Relaxed structures: Lu2S2Se

In Lu2S2Se, a fraction x of the Se atoms was replaced by Te. Every composition used one cell of 10 atoms with 2 of these sites, and the atoms and the lattice relaxed.

Lu2S2Se (Immm), relaxed in r2SCAN (our DFT code):
{"group": "Immm", "cell": {"a": 3.923, "b": 5.277, "c": 12.376}, "sites": [["Lu", "4i", 0, 0, 0.1616], ["S", "4j", 0, 0.5, 0.1928], ["Se", "2b", 0, 0.5, 0.5]]}

Lu2S2Se (Immm), relaxed in r2SCAN+SOC (our DFT code):
{"group": "Immm", "cell": {"a": 3.92, "b": 5.273, "c": 12.365}, "sites": [["Lu", "4i", 0, 0, 0.1616], ["S", "4j", 0, 0.5, 0.1927], ["Se", "2b", 0, 0.5, 0.5]]}

Lu2S2Se (Immm), relaxed in WC (SIESTA):
{"group": "Immm", "cell": {"a": 3.873, "b": 5.246, "c": 12.237}, "sites": [["Lu", "4i", 0, 0, 0.1626], ["S", "4j", 0, 0.5, 0.1903], ["Se", "2b", 0, 0.5, 0.5]]}

Lu4S4TeSe (C2/m), relaxed in r2SCAN+SOC (our DFT code):
{"group": "C2/m", "cell": {"a": 6.611, "b": 12.741, "c": 6.612, "beta": 105.39}, "sites": [["Lu", "8j", 0.2402, 0.3355, 0.7443], ["S", "4g", 0, 0.3007, 0], ["S", "4h", 0, 0.1947, 0.5], ["Se", "2d", 0, 0.5, 0.5], ["Te", "2a", 0, 0, 0]]}

Lu4S4TeSe (C2/m), relaxed in WC (SIESTA):
{"group": "C2/m", "cell": {"a": 6.563, "b": 12.575, "c": 6.563, "beta": 105.85}, "sites": [["Lu", "8j", 0.24, 0.3343, 0.7439], ["S", "4g", 0, 0.3033, 0], ["S", "4h", 0, 0.1911, 0.5], ["Se", "2d", 0, 0.5, 0.5], ["Te", "2a", 0, 0, 0]]}

Lu2S2Te (Immm), relaxed in r2SCAN+SOC (our DFT code):
{"group": "Immm", "cell": {"a": 4.075, "b": 5.252, "c": 13.126}, "sites": [["Lu", "4i", 0, 0, 0.1678], ["S", "4j", 0, 0.5, 0.2006], ["Te", "2b", 0, 0.5, 0.5]]}

Lu2S2Te (Immm), relaxed in WC (SIESTA):
{"group": "Immm", "cell": {"a": 4.02, "b": 5.233, "c": 12.91}, "sites": [["Lu", "4i", 0, 0, 0.1694], ["S", "4j", 0, 0.5, 0.1966], ["Te", "2b", 0, 0.5, 0.5]]}
